Relaxed structures from a DFT study of these cases:
- MoO2Cl2 adsorbed on a full inhibitor layer of pyridine (bound by pyridine → C5H4N* + ½ H2; 4.7 per nm²) on bare Cu(111)
- the reaction [C5H4N]* + MoO2Cl2 → Cl* + [C5H4N]MoO2Cl* at a full inhibitor layer of pyridine (bound by pyridine → C5H4N* + ½ H2; 4.7 per nm²) on bare Cu(111)
- the reaction MoO2Cl2 → MoO2Cl* + Cl* at a full inhibitor layer of pyridine (bound by pyridine → C5H4N* + ½ H2; 4.7 per nm²) on bare Cu(111)
- MoO2Cl2 adsorbed on a full inhibitor layer of pyridine (bound by pyridine → C5H4N* + ½ H2; 4.7 per nm²), less one molecule per cell, on bare Cu(111)
- the reaction MoO2Cl2 → MoO2Cl* + Cl* at a full inhibitor layer of pyridine (bound by pyridine → C5H4N* + ½ H2; 4.7 per nm²), less one molecule per cell, on bare Cu(111)

They can include metastable forms and reference structures, such as a clean host or a free molecule. Learned potentials proposed many of the starting structures, and made any amorphous part.

A slab (C35Cl2Cu108H28MoN7O2), relaxed in r2SCAN+rVV10 with the first 54 atoms held:
183
Lattice="13.0813 0 0 -6.5407 11.3288 0 0 0 30" pbc="T T F"
Cu 2.907 0 6
Cu 7.267 0 6
Cu 11.628 0 6
Cu 0.727 1.259 6
Cu 5.087 1.259 6
Cu 9.448 1.259 6
Cu -1.454 2.518 6
Cu 2.907 2.518 6
Cu 7.267 2.518 6
Cu 0.727 3.776 6
Cu 5.087 3.776 6
Cu 9.448 3.776 6
Cu -1.454 5.035 6
Cu 2.907 5.035 6
Cu 7.267 5.035 6
Cu -3.634 6.294 6
Cu 0.727 6.294 6
Cu 5.087 6.294 6
Cu -1.454 7.553 6
Cu 2.907 7.553 6
Cu 7.267 7.553 6
Cu -3.634 8.811 6
Cu 0.727 8.811 6
Cu 5.087 8.811 6
Cu -5.814 10.07 6
Cu -1.453 10.07 6
Cu 2.907 10.07 6
Cu 1.454 0 8.056
Cu 5.814 0 8.056
Cu 10.174 0 8.056
Cu -0.727 1.259 8.056
Cu 3.634 1.259 8.056
Cu 7.994 1.259 8.056
Cu 1.454 2.518 8.056
Cu 5.814 2.518 8.056
Cu 10.174 2.518 8.056
Cu -0.727 3.776 8.056
Cu 3.634 3.776 8.056
Cu 7.994 3.776 8.056
Cu -2.907 5.035 8.056
Cu 1.454 5.035 8.056
Cu 5.814 5.035 8.056
Cu -0.727 6.294 8.056
Cu 3.634 6.294 8.056
Cu 7.994 6.294 8.056
Cu -2.907 7.553 8.056
Cu 1.454 7.553 8.056
Cu 5.814 7.553 8.056
Cu -5.087 8.811 8.056
Cu -0.727 8.811 8.056
Cu 3.634 8.811 8.056
Cu -2.907 10.07 8.056
Cu 1.454 10.07 8.056
Cu 5.814 10.07 8.056
Cu 8.697 0.023 10.126
Cu 2.211 1.24 10.087
Cu 10.895 1.243 10.12
Cu 6.544 1.273 10.111
Cu 0.007 2.505 10.069
Cu 8.727 2.496 10.095
Cu 2.189 3.761 10.144
Cu 6.522 3.752 10.103
Cu 10.889 3.766 10.095
Cu -0.003 5.029 10.103
Cu 4.357 4.995 10.095
Cu 8.724 5.046 10.073
Cu -2.182 6.265 10.105
Cu 2.147 6.258 10.099
Cu 6.495 6.298 10.106
Cu 8.676 7.542 10.095
Cu -0.002 7.557 10.103
Cu 4.352 7.555 10.111
Cu -2.204 8.792 10.121
Cu 2.153 8.807 10.052
Cu -0.023 10.069 10.126
Cu 4.368 10.05 10.078
Cu -6.523 11.313 10.052
Cu -2.186 11.308 10.142
Cu 4.368 2.487 10.183
Cu 6.52 8.81 10.16
Cu -4.373 10.031 10.189
Cu 0.754 1.242 12.025
Cu 7.244 5.071 12.03
Cu 2.842 7.558 12.035
Cu 2.894 10.079 12.028
Cu 11.641 2.475 12.086
Cu 0.762 3.766 12.12
Cu 9.421 3.833 12.105
Cu -1.483 5.012 12.146
Cu -3.615 6.303 12.149
Cu -1.422 7.482 12.116
Cu 0.773 8.89 12.126
Cu 5.143 11.319 12.09
Cu 7.274 0.067 12.188
Cu 5.181 1.219 12.213
Cu 9.52 1.176 12.231
Cu 2.925 2.532 12.19
Cu 7.374 2.592 12.196
Cu 5.176 3.697 12.223
Cu 2.892 5.067 12.189
Cu 0.666 6.266 12.213
Cu 4.97 6.267 12.17
Cu 7.108 7.532 12.171
Cu -3.683 8.695 12.249
Cu 4.948 8.747 12.249
Cu -1.532 9.917 12.166
Cu 7.205 10.099 12.246
Cu -3.66 11.25 12.203
C 8.807 3.105 13.829
C 4.066 5.391 13.842
C 5.809 10.613 13.841
C 6.08 0.229 13.855
C -4.003 7.31 13.868
C 2.63 0.604 14.005
Cl -0.705 3.564 13.967
C 0.547 7.05 14.01
N 7.721 7.369 14.046
N 1.055 8.317 14
N -1.139 10.386 14.033
N 9.414 1.85 14.089
N 2.579 1.966 14.054
N 4.875 4.317 14.104
N 5.107 9.474 14.127
H 0.085 1.084 14.689
H 7.82 4.773 14.678
H 2.898 6.937 14.742
C 12.661 0.151 14.897
H 7.013 1.847 14.873
C 8.353 3.85 14.882
C 3.555 6.104 14.936
H -2.143 6.923 14.875
C 6.457 0.933 15.003
C -3.209 7.07 14.999
H 1.828 9.947 14.991
H 2.269 3.701 15.125
C 1.428 8.946 15.119
C 2.362 2.623 15.2
C 7.163 7.204 15.246
C -1.416 9.915 15.242
H -4.05 10.144 15.181
C -4.042 11.228 15.206
C 9.504 1.394 15.313
H -0.158 5.488 15.321
C 0.306 6.461 15.259
H 6.082 7.186 15.27
H -1.934 8.966 15.281
H 9.879 0.381 15.42
C 5.181 3.977 15.355
C 4.723 9.202 15.374
H 5.806 3.109 15.475
H 4.146 8.301 15.513
C 3.873 5.756 16.242
C 5.766 11.174 16.201
C 6.133 0.474 16.274
C 8.473 3.431 16.263
C -3.776 6.977 16.264
C 2.348 0.572 16.409
C 2.251 1.958 16.409
C 7.924 7.042 16.395
C 0.66 7.116 16.431
C 1.272 8.364 16.366
C 5.048 10.014 16.45
C -1.078 10.599 16.401
C 9.076 2.094 16.475
C 4.714 4.675 16.459
O -1.74 4.682 16.669
H 7.667 3.759 16.922
H 12.548 0.526 17.007
H 3.464 6.32 17.074
H -3.149 6.807 17.131
H 6.413 1.049 17.151
H 2.258 0.019 17.338
H 8.797 1.465 17.316
H 2.075 2.517 17.32
H 1.582 8.9 17.255
H 0.463 6.639 17.386
H 7.443 6.926 17.358
H -1.341 10.186 17.366
Mo 10.202 3.733 17.521
H 4.99 4.355 17.456
H 4.727 9.75 17.45
Cl 11.379 2.041 18.672
O 9.361 4.529 18.779

A slab (C35Cl2Cu108H28MoN7O2), relaxed in r2SCAN+rVV10 with the first 54 atoms held:
183
Lattice="13.0813 0 0 -6.5407 11.3288 0 0 0 30" pbc="T T F"
Cu 2.907 0 6
Cu 7.267 0 6
Cu 11.628 0 6
Cu 0.727 1.259 6
Cu 5.087 1.259 6
Cu 9.448 1.259 6
Cu -1.454 2.518 6
Cu 2.907 2.518 6
Cu 7.267 2.518 6
Cu 0.727 3.776 6
Cu 5.087 3.776 6
Cu 9.448 3.776 6
Cu -1.454 5.035 6
Cu 2.907 5.035 6
Cu 7.267 5.035 6
Cu -3.634 6.294 6
Cu 0.727 6.294 6
Cu 5.087 6.294 6
Cu -1.454 7.553 6
Cu 2.907 7.553 6
Cu 7.267 7.553 6
Cu -3.634 8.811 6
Cu 0.727 8.811 6
Cu 5.087 8.811 6
Cu -5.814 10.07 6
Cu -1.453 10.07 6
Cu 2.907 10.07 6
Cu 1.454 0 8.056
Cu 5.814 0 8.056
Cu 10.174 0 8.056
Cu -0.727 1.259 8.056
Cu 3.634 1.259 8.056
Cu 7.994 1.259 8.056
Cu 1.454 2.518 8.056
Cu 5.814 2.518 8.056
Cu 10.174 2.518 8.056
Cu -0.727 3.776 8.056
Cu 3.634 3.776 8.056
Cu 7.994 3.776 8.056
Cu -2.907 5.035 8.056
Cu 1.454 5.035 8.056
Cu 5.814 5.035 8.056
Cu -0.727 6.294 8.056
Cu 3.634 6.294 8.056
Cu 7.994 6.294 8.056
Cu -2.907 7.553 8.056
Cu 1.454 7.553 8.056
Cu 5.814 7.553 8.056
Cu -5.087 8.811 8.056
Cu -0.727 8.811 8.056
Cu 3.634 8.811 8.056
Cu -2.907 10.07 8.056
Cu 1.454 10.07 8.056
Cu 5.814 10.07 8.056
Cu 2.188 1.236 10.041
Cu 0.028 0.005 10.075
Cu 8.699 0.001 10.116
Cu 10.909 1.238 10.106
Cu 6.548 1.252 10.071
Cu 0.009 2.504 10.148
Cu 4.375 2.497 10.142
Cu 8.74 2.495 10.1
Cu 2.186 3.762 10.123
Cu 6.515 3.774 10.088
Cu 10.895 3.764 10.069
Cu 0.013 5.005 10.113
Cu 4.366 5.02 10.101
Cu 8.717 5.007 10.095
Cu -2.2 6.296 10.095
Cu 2.136 6.284 10.075
Cu 8.67 7.523 10.134
Cu -0.023 7.558 10.103
Cu 4.364 7.557 10.113
Cu 2.157 8.805 10.058
Cu -4.382 10.009 10.106
Cu -0.026 10.053 10.128
Cu 4.388 10.059 10.095
Cu -2.166 11.303 10.084
Cu 6.517 6.315 10.182
Cu -2.222 8.764 10.173
Cu 6.523 8.774 10.184
Cu 7.266 2.485 12.047
Cu 2.878 7.561 12.04
Cu 2.927 10.049 12.043
Cu -3.636 11.24 12.018
Cu 11.739 0.052 12.098
Cu 2.946 2.397 12.105
Cu -1.433 2.574 12.136
Cu -1.468 5.043 12.061
Cu 2.862 5.115 12.091
Cu 7.23 5.093 12.071
Cu 9.441 6.265 12.113
Cu 0.809 8.873 12.125
Cu 7.235 10.08 12.124
Cu 7.234 0.018 12.201
Cu 9.437 1.124 12.158
Cu 5.143 1.209 12.166
Cu 0.834 1.252 12.178
Cu 5.063 3.71 12.2
Cu 9.536 3.766 12.171
Cu 0.71 3.857 12.231
Cu 0.655 6.308 12.172
Cu 5.02 6.289 12.23
Cu -1.569 9.932 12.157
Cu -1.455 7.471 12.252
Cu -3.738 8.684 12.3
Cu 5.029 8.755 12.256
Cu 7.237 7.526 12.758
C 1.9 2.091 13.804
Cl 7.831 3.806 13.825
C 3.756 5.324 13.822
C 6.003 0.335 13.857
C 10.69 2.64 13.853
C -0.367 7.376 13.934
C 5.583 10.78 13.91
N 9.886 1.558 14.026
N 0.626 8.314 14.001
N -1.286 10.528 14.005
N 1.198 3.236 14.069
N 4.592 4.279 14.074
N 5.099 9.527 14.108
C -4.435 8.24 14.195
H -5.026 10.282 14.194
O 6.481 6.651 14.507
H 3.109 0.543 14.681
H 2.584 6.882 14.697
H -1.46 4.287 14.829
C -4.728 9.442 14.815
H -0.27 1.239 14.881
C 2.514 1.426 14.878
H 7.012 1.88 14.942
C 3.262 6.067 14.903
C 12.408 0.247 15.026
C 6.395 0.998 15.026
C 10.997 3.42 14.973
N -4.044 7.141 15.036
H -1.653 6.147 15.126
C -0.806 6.819 15.148
H 1.973 9.429 15.085
C 9.442 1.206 15.23
C 1.188 8.681 15.155
H -2.203 9.14 15.198
C -1.64 10.061 15.198
H 8.843 0.305 15.274
C 1.081 3.702 15.313
C 4.95 3.985 15.325
C 4.831 9.078 15.339
H 0.558 4.644 15.427
H 4.479 8.059 15.408
H 5.628 3.157 15.45
Mo 7.429 6.354 16.003
C 2.374 1.894 16.175
C 10.494 3.098 16.223
C 3.628 5.764 16.202
C -4.562 9.695 16.203
C 6.017 0.534 16.28
C 5.568 11.129 16.301
C 9.712 1.958 16.361
C 1.629 3.044 16.403
C 4.501 4.706 16.419
O 7.835 4.766 16.424
C -0.221 7.184 16.354
C -3.826 7.426 16.44
C 0.802 8.127 16.364
C -1.288 10.711 16.374
C 5.017 9.865 16.463
H -4.808 10.67 16.599
H -3.134 6.748 16.938
H 2.862 1.379 16.996
H 3.254 6.352 17.034
C -4.039 8.719 16.99
H 10.701 3.728 17.082
H 12.299 0.434 17.16
H 6.326 1.072 17.171
H 9.308 1.659 17.32
H -0.572 6.75 17.285
H 1.278 8.445 17.284
H -1.601 10.302 17.326
H 1.511 3.458 17.396
H 4.836 4.439 17.412
H 4.782 9.466 17.44
Cl 6.347 7.21 17.898
H -3.829 8.876 18.042

A slab (C30Cl2Cu108H24MoN6O2), relaxed in r2SCAN+rVV10 with the first 54 atoms held:
173
Lattice="13.0813 0 0 -6.5407 11.3288 0 0 0 25" pbc="T T F"
Cu 2.907 0 6
Cu 7.267 0 6
Cu 11.628 0 6
Cu 0.727 1.259 6
Cu 5.087 1.259 6
Cu 9.448 1.259 6
Cu -1.454 2.518 6
Cu 2.907 2.518 6
Cu 7.267 2.518 6
Cu 0.727 3.776 6
Cu 5.087 3.776 6
Cu 9.448 3.776 6
Cu -1.454 5.035 6
Cu 2.907 5.035 6
Cu 7.267 5.035 6
Cu -3.634 6.294 6
Cu 0.727 6.294 6
Cu 5.087 6.294 6
Cu -1.454 7.553 6
Cu 2.907 7.553 6
Cu 7.267 7.553 6
Cu -3.634 8.811 6
Cu 0.727 8.811 6
Cu 5.087 8.811 6
Cu -5.814 10.07 6
Cu -1.453 10.07 6
Cu 2.907 10.07 6
Cu 1.454 0 8.056
Cu 5.814 0 8.056
Cu 10.174 0 8.056
Cu -0.727 1.259 8.056
Cu 3.634 1.259 8.056
Cu 7.994 1.259 8.056
Cu 1.454 2.518 8.056
Cu 5.814 2.518 8.056
Cu 10.174 2.518 8.056
Cu -0.727 3.776 8.056
Cu 3.634 3.776 8.056
Cu 7.994 3.776 8.056
Cu -2.907 5.035 8.056
Cu 1.454 5.035 8.056
Cu 5.814 5.035 8.056
Cu -0.727 6.294 8.056
Cu 3.634 6.294 8.056
Cu 7.994 6.294 8.056
Cu -2.907 7.553 8.056
Cu 1.454 7.553 8.056
Cu 5.814 7.553 8.056
Cu -5.087 8.811 8.056
Cu -0.727 8.811 8.056
Cu 3.634 8.811 8.056
Cu -2.907 10.07 8.056
Cu 1.454 10.07 8.056
Cu 5.814 10.07 8.056
Cu 2.177 1.246 10.045
Cu 6.543 1.241 10.042
Cu 13.069 0.013 10.105
Cu 0.012 2.517 10.142
Cu 4.359 2.489 10.135
Cu 8.749 2.486 10.102
Cu 2.201 3.766 10.146
Cu 6.518 3.769 10.118
Cu 10.905 3.763 10.05
Cu 0.028 5.012 10.126
Cu 4.375 5.021 10.111
Cu 8.71 5.005 10.147
Cu -2.209 6.281 10.058
Cu 2.161 6.284 10.073
Cu 6.522 6.254 10.136
Cu -0.012 7.533 10.063
Cu 4.378 7.547 10.106
Cu 8.699 7.532 10.149
Cu -2.2 8.826 10.128
Cu 2.169 8.824 10.082
Cu 6.524 8.786 10.086
Cu -4.374 10.03 10.092
Cu -0.033 10.061 10.125
Cu 4.343 10.065 10.104
Cu -2.171 11.31 10.109
Cu 10.906 1.236 10.151
Cu 2.177 11.325 10.174
Cu 7.288 2.48 12.021
Cu -1.433 5.054 12.029
Cu -1.467 7.536 12.041
Cu 2.874 7.577 12.042
Cu -3.638 11.272 12.037
Cu -1.409 2.563 12.138
Cu 2.901 5.136 12.115
Cu 0.685 8.796 12.08
Cu 5.083 8.845 12.149
Cu 7.277 10.042 12.072
Cu 0.773 1.22 12.164
Cu 5.14 1.203 12.15
Cu 2.917 2.382 12.152
Cu 5.059 3.666 12.194
Cu 9.532 3.741 12.155
Cu 0.758 3.872 12.239
Cu 7.283 4.902 12.196
Cu 9.455 6.249 12.162
Cu 0.71 6.339 12.172
Cu 7.17 7.536 12.166
Cu -3.691 8.791 12.247
Cu 2.803 10.013 12.192
Cu 0.686 11.327 12.167
Cu 5.153 11.294 12.199
Cu 9.425 1.192 12.257
Cu 5.022 6.333 12.262
Cu -1.519 9.991 12.305
C 6.175 0.443 13.832
C 1.715 1.964 13.809
C 10.613 2.962 13.81
C 3.983 5.46 13.821
C 4.748 10.478 13.945
N 4.397 4.171 14.013
C 6.93 6.826 13.963
N 9.857 1.871 14.129
N 1.221 3.216 14.079
N 7.127 5.489 14.077
N 3.482 9.975 14.051
O -3.324 6.002 14.161
N -1.197 10.759 14.232
O -3.521 8.835 14.293
Mo -2.439 7.466 14.403
H 7.341 2.106 14.476
Cl 0.114 7.223 14.501
H -1.337 4.6 14.608
H 2.448 0.137 14.688
C 6.713 1.289 14.809
H 3.286 7.236 14.799
C 2.048 1.128 14.89
C -1.949 3.742 14.854
C 3.621 6.217 14.944
H 6.836 8.677 15.03
C 6.966 7.61 15.121
C 5.488 10.633 15.127
H 6.484 11.054 15.066
C 4.408 3.624 15.23
H 1.946 9.211 15.2
C 2.96 9.602 15.227
H 4.675 2.578 15.283
C 1.067 3.643 15.332
H 7.592 3.864 15.257
C 7.394 4.929 15.26
C 9.637 1.546 15.402
H 0.725 4.666 15.456
C -1.49 10.605 15.526
H 9.055 0.654 15.575
H -2.2 9.834 15.785
C 6.468 1.087 16.159
C 1.826 1.547 16.195
C 10.873 3.433 16.178
C 3.717 5.684 16.218
C 1.332 2.825 16.422
C 4.103 4.356 16.364
C 7.456 5.666 16.427
C 7.232 7.035 16.352
C 3.675 9.718 16.408
C 4.956 10.26 16.353
C 5.612 0.061 16.527
C 10.115 2.305 16.461
Cl -2.087 7.332 16.758
H 6.923 1.735 16.903
H 2.052 0.887 17.027
H -1.823 4.067 16.969
H 3.472 6.289 17.085
H 7.298 7.652 17.242
H 4.158 3.884 17.337
H 3.226 9.407 17.343
H 5.537 10.387 17.261
H 1.169 3.202 17.424
H 7.697 5.178 17.363
H 9.902 2 17.479
H -1.174 11.187 17.562

A slab (C30Cl2Cu108H24MoN6O2), relaxed in r2SCAN+rVV10 with the first 54 atoms held:
173
Lattice="13.0813 0 0 -6.5407 11.3288 0 0 0 25" pbc="T T F"
Cu 2.907 0 6
Cu 7.267 0 6
Cu 11.628 0 6
Cu 0.727 1.259 6
Cu 5.087 1.259 6
Cu 9.448 1.259 6
Cu -1.454 2.518 6
Cu 2.907 2.518 6
Cu 7.267 2.518 6
Cu 0.727 3.776 6
Cu 5.087 3.776 6
Cu 9.448 3.776 6
Cu -1.454 5.035 6
Cu 2.907 5.035 6
Cu 7.267 5.035 6
Cu -3.634 6.294 6
Cu 0.727 6.294 6
Cu 5.087 6.294 6
Cu -1.454 7.553 6
Cu 2.907 7.553 6
Cu 7.267 7.553 6
Cu -3.634 8.811 6
Cu 0.727 8.811 6
Cu 5.087 8.811 6
Cu -5.814 10.07 6
Cu -1.453 10.07 6
Cu 2.907 10.07 6
Cu 1.454 0 8.056
Cu 5.814 0 8.056
Cu 10.174 0 8.056
Cu -0.727 1.259 8.056
Cu 3.634 1.259 8.056
Cu 7.994 1.259 8.056
Cu 1.454 2.518 8.056
Cu 5.814 2.518 8.056
Cu 10.174 2.518 8.056
Cu -0.727 3.776 8.056
Cu 3.634 3.776 8.056
Cu 7.994 3.776 8.056
Cu -2.907 5.035 8.056
Cu 1.454 5.035 8.056
Cu 5.814 5.035 8.056
Cu -0.727 6.294 8.056
Cu 3.634 6.294 8.056
Cu 7.994 6.294 8.056
Cu -2.907 7.553 8.056
Cu 1.454 7.553 8.056
Cu 5.814 7.553 8.056
Cu -5.087 8.811 8.056
Cu -0.727 8.811 8.056
Cu 3.634 8.811 8.056
Cu -2.907 10.07 8.056
Cu 1.454 10.07 8.056
Cu 5.814 10.07 8.056
Cu 2.178 1.243 10.042
Cu 6.539 1.234 10.037
Cu 10.908 3.758 10.046
Cu 13.069 0.01 10.1
Cu 10.905 1.235 10.145
Cu 0.011 2.512 10.143
Cu 4.36 2.495 10.142
Cu 8.746 2.481 10.095
Cu 2.197 3.765 10.135
Cu 6.511 3.758 10.113
Cu 0.029 5.007 10.121
Cu 4.384 5.024 10.123
Cu 8.715 4.998 10.127
Cu 6.523 6.244 10.128
Cu -2.204 6.28 10.055
Cu 2.159 6.286 10.059
Cu -0.017 7.533 10.066
Cu 4.376 7.531 10.107
Cu 8.695 7.529 10.142
Cu -2.199 8.822 10.128
Cu 2.168 8.824 10.082
Cu 6.525 8.784 10.075
Cu -4.374 10.031 10.086
Cu -0.034 10.058 10.123
Cu 4.338 10.066 10.096
Cu -2.173 11.308 10.106
Cu 2.174 11.318 10.175
Cu 7.281 2.464 12.015
Cu -1.432 5.047 12.027
Cu 2.872 7.575 12.036
Cu -3.641 11.267 12.036
Cu 5.131 1.209 12.142
Cu 2.913 2.388 12.138
Cu -1.413 2.559 12.14
Cu 9.536 3.732 12.131
Cu 2.905 5.141 12.077
Cu 9.449 6.245 12.139
Cu -1.478 7.532 12.057
Cu 0.686 8.79 12.08
Cu 5.077 8.851 12.107
Cu 7.27 10.028 12.067
Cu 0.779 1.211 12.158
Cu 9.412 1.182 12.244
Cu 5.05 3.679 12.24
Cu 0.755 3.867 12.24
Cu 7.304 4.872 12.16
Cu 0.702 6.336 12.154
Cu 7.167 7.516 12.155
Cu -3.703 8.783 12.239
Cu 2.807 10.007 12.216
Cu 0.677 11.325 12.168
Cu 5.156 11.301 12.188
Cu -1.521 9.98 12.298
Cu 5.044 6.365 12.362
C 6.1 0.49 13.819
C 1.733 1.956 13.799
C 10.589 2.951 13.803
C 3.818 5.443 13.821
C 6.578 6.652 13.889
N 7.085 5.398 14.035
C 4.771 10.556 13.958
N 9.806 1.872 14.106
N 1.203 3.19 14.077
N 4.365 4.217 14.082
O -3.375 5.969 14.113
N 3.53 9.996 14.073
N -1.16 10.72 14.213
O -3.6 8.816 14.304
Mo -2.521 7.446 14.41
H 7.134 2.237 14.488
Cl 0.016 7.276 14.522
H -1.359 4.572 14.63
H 2.548 0.156 14.665
H 2.889 7.173 14.675
C 6.599 1.349 14.806
C 2.121 1.134 14.873
C -1.983 3.719 14.861
C 3.342 6.215 14.891
H 6.12 8.473 14.918
C 6.508 7.472 15.023
C 5.515 10.752 15.132
H 6.496 11.203 15.059
H 7.959 3.961 15.227
C 7.517 4.95 15.215
H 2.037 9.185 15.245
C 1.052 3.609 15.334
C 4.429 3.762 15.335
C 3.037 9.612 15.258
C 9.55 1.549 15.373
H 8.947 0.667 15.528
H 4.816 2.762 15.462
H 0.677 4.618 15.466
C -1.368 10.486 15.51
H -1.977 9.636 15.78
C 6.419 1.083 16.156
C 1.914 1.546 16.183
C 10.814 3.404 16.179
C 3.477 5.777 16.196
C 6.956 7.017 16.253
C 10.026 2.292 16.443
C 1.369 2.802 16.419
C 4.028 4.521 16.422
C 7.468 5.729 16.357
C 3.752 9.772 16.434
C 5.007 10.372 16.365
C -0.851 11.291 16.518
Cl -2.209 7.218 16.764
H 6.832 1.752 16.905
H 2.187 0.898 17.009
H -1.882 4.024 16.981
H 3.141 6.396 17.021
H 6.924 7.668 17.12
H 7.855 5.344 17.291
H 5.587 10.536 17.268
H 1.215 3.174 17.424
H 4.134 4.118 17.422
H 3.322 9.453 17.375
H 9.789 1.986 17.456
H -1.034 11.031 17.553

A slab (C30Cl2Cu108H24MoN6O2), relaxed in r2SCAN+rVV10 with the first 54 atoms held:
173
Lattice="13.0813 0 0 -6.5407 11.3288 0 0 0 25" pbc="T T F"
Cu 2.907 0 6
Cu 7.267 0 6
Cu 11.628 0 6
Cu 0.727 1.259 6
Cu 5.087 1.259 6
Cu 9.448 1.259 6
Cu -1.454 2.518 6
Cu 2.907 2.518 6
Cu 7.267 2.518 6
Cu 0.727 3.776 6
Cu 5.087 3.776 6
Cu 9.448 3.776 6
Cu -1.454 5.035 6
Cu 2.907 5.035 6
Cu 7.267 5.035 6
Cu -3.634 6.294 6
Cu 0.727 6.294 6
Cu 5.087 6.294 6
Cu -1.454 7.553 6
Cu 2.907 7.553 6
Cu 7.267 7.553 6
Cu -3.634 8.811 6
Cu 0.727 8.811 6
Cu 5.087 8.811 6
Cu -5.814 10.07 6
Cu -1.453 10.07 6
Cu 2.907 10.07 6
Cu 1.454 0 8.056
Cu 5.814 0 8.056
Cu 10.174 0 8.056
Cu -0.727 1.259 8.056
Cu 3.634 1.259 8.056
Cu 7.994 1.259 8.056
Cu 1.454 2.518 8.056
Cu 5.814 2.518 8.056
Cu 10.174 2.518 8.056
Cu -0.727 3.776 8.056
Cu 3.634 3.776 8.056
Cu 7.994 3.776 8.056
Cu -2.907 5.035 8.056
Cu 1.454 5.035 8.056
Cu 5.814 5.035 8.056
Cu -0.727 6.294 8.056
Cu 3.634 6.294 8.056
Cu 7.994 6.294 8.056
Cu -2.907 7.553 8.056
Cu 1.454 7.553 8.056
Cu 5.814 7.553 8.056
Cu -5.087 8.811 8.056
Cu -0.727 8.811 8.056
Cu 3.634 8.811 8.056
Cu -2.907 10.07 8.056
Cu 1.454 10.07 8.056
Cu 5.814 10.07 8.056
Cu 6.54 1.233 10.042
Cu 2.174 1.254 10.044
Cu 10.902 3.768 10.048
Cu 13.069 0.019 10.094
Cu 10.902 1.24 10.148
Cu 0.008 2.519 10.132
Cu 4.354 2.478 10.119
Cu 8.749 2.483 10.102
Cu 2.203 3.776 10.146
Cu 6.52 3.761 10.105
Cu 0.02 5.018 10.112
Cu 4.378 5.024 10.11
Cu 8.709 5.007 10.141
Cu -2.21 6.284 10.056
Cu 2.18 6.288 10.08
Cu 6.52 6.253 10.137
Cu -0.014 7.544 10.066
Cu 4.362 7.546 10.148
Cu 8.697 7.533 10.138
Cu -2.202 8.826 10.125
Cu 2.171 8.818 10.11
Cu 6.521 8.785 10.088
Cu -4.382 10.04 10.083
Cu -0.026 10.046 10.15
Cu 4.339 10.063 10.103
Cu -2.174 11.303 10.107
Cu 2.178 11.323 10.186
Cu 7.294 2.469 12.018
Cu -1.438 5.068 12.043
Cu -3.645 11.285 12.034
Cu 5.14 1.187 12.142
Cu -1.408 2.573 12.129
Cu 5.078 3.641 12.146
Cu 9.536 3.755 12.149
Cu 2.944 5.112 12.13
Cu 0.686 6.291 12.106
Cu -1.478 7.537 12.068
Cu 2.907 7.581 12.122
Cu 0.661 8.817 12.135
Cu 7.264 10.058 12.064
Cu 0.773 1.234 12.16
Cu 2.92 2.386 12.157
Cu 0.766 3.866 12.207
Cu 7.289 4.885 12.18
Cu 9.438 6.256 12.16
Cu 7.171 7.53 12.167
Cu -3.726 8.818 12.205
Cu 5.09 8.864 12.167
Cu 2.827 10.054 12.213
Cu 0.69 11.325 12.177
Cu 5.155 11.312 12.172
Cu 9.436 1.22 12.278
Cu 5.047 6.323 12.31
Cu -1.543 9.991 12.32
C 6.215 0.395 13.849
C 1.664 1.99 13.817
C 10.637 3.021 13.804
C 4.119 5.39 13.884
C 4.808 10.484 13.922
N 4.384 4.054 13.955
C 6.89 6.778 13.953
Cl 1.384 7.461 13.974
N 1.217 3.265 14.055
N 7.103 5.442 14.064
N 3.524 10.052 14.097
N 9.904 1.924 14.159
O -3.422 6.076 14.218
N -1.253 10.795 14.245
Mo -2.568 7.57 14.286
O -3.692 8.909 14.287
H 7.484 1.978 14.492
H -1.344 4.707 14.547
H 2.331 0.166 14.743
C 6.782 1.226 14.825
C -1.93 3.839 14.822
C 1.958 1.171 14.921
H 6.625 10.998 14.936
H 6.761 8.619 15.031
H 4.532 2.326 15.057
C 4.387 3.394 15.117
C 3.947 6.086 15.092
H 3.788 7.155 15.066
C 6.908 7.555 15.116
C 5.612 10.638 15.061
H 7.552 3.81 15.236
C 7.354 4.875 15.245
C 1.076 3.734 15.295
C 3.046 9.759 15.312
C 9.704 1.634 15.445
H 0.778 4.774 15.388
H 2.01 9.444 15.358
C -1.627 10.726 15.527
H 9.13 0.744 15.651
H -2.419 10.029 15.763
Cl -1.138 7.44 16.111
C 6.467 1.09 16.167
C 1.733 1.626 16.213
C 10.918 3.557 16.157
C 4.222 4.048 16.322
C 4.028 5.425 16.306
C 7.164 6.975 16.347
C 5.128 10.329 16.323
C 1.294 2.93 16.407
C 7.394 5.606 16.418
C 5.496 0.166 16.526
C 10.185 2.423 16.479
C 3.825 9.863 16.454
H 6.943 1.722 16.911
H -1.773 4.214 16.927
H 1.921 0.977 17.063
H 4.255 3.486 17.247
H 3.935 5.98 17.234
H 7.198 7.587 17.243
H 5.763 10.448 17.196
H 1.139 3.336 17.399
H 7.607 5.11 17.357
H 3.403 9.608 17.418
H 9.991 2.139 17.506
H 5.182 0.033 17.554
